Relaxed structures from a DFT study of a free-standing 0.68 nm thick (110) film of MoSi2 (I4/mmm); 3 atomic layers

They can include metastable forms, forms that only their symmetry keeps from distorting, and reference structures, such as a clean host or a free molecule. Many lattices were held, and may come from another functional.

A film (3 Mo and 6 Si atoms), relaxed in PBEsol:
9
Lattice="4.5187 0 0 2.2478 3.9199 0 0 0 19.5" pbc="T T F"
Si 2.27 1.315 7.508
Si 4.497 2.605 7.508
Mo 0 0 7.589
Si 1.108 0.642 9.75
Mo 3.383 1.96 9.75
Si 5.659 3.278 9.75
Mo 0 0 11.911
Si 2.27 1.315 11.992
Si 4.497 2.605 11.992

A film (3 Mo and 6 Si atoms), relaxed in r2SCAN:
9
Lattice="4.5187 0 0 2.2478 3.9199 0 0 0 19.5" pbc="T T F"
Si 2.275 1.318 7.503
Si 4.491 2.602 7.503
Mo 0 0 7.576
Si 1.107 0.641 9.75
Mo 3.383 1.96 9.75
Si 5.66 3.279 9.75
Mo 0 0 11.924
Si 2.275 1.318 11.997
Si 4.491 2.602 11.997
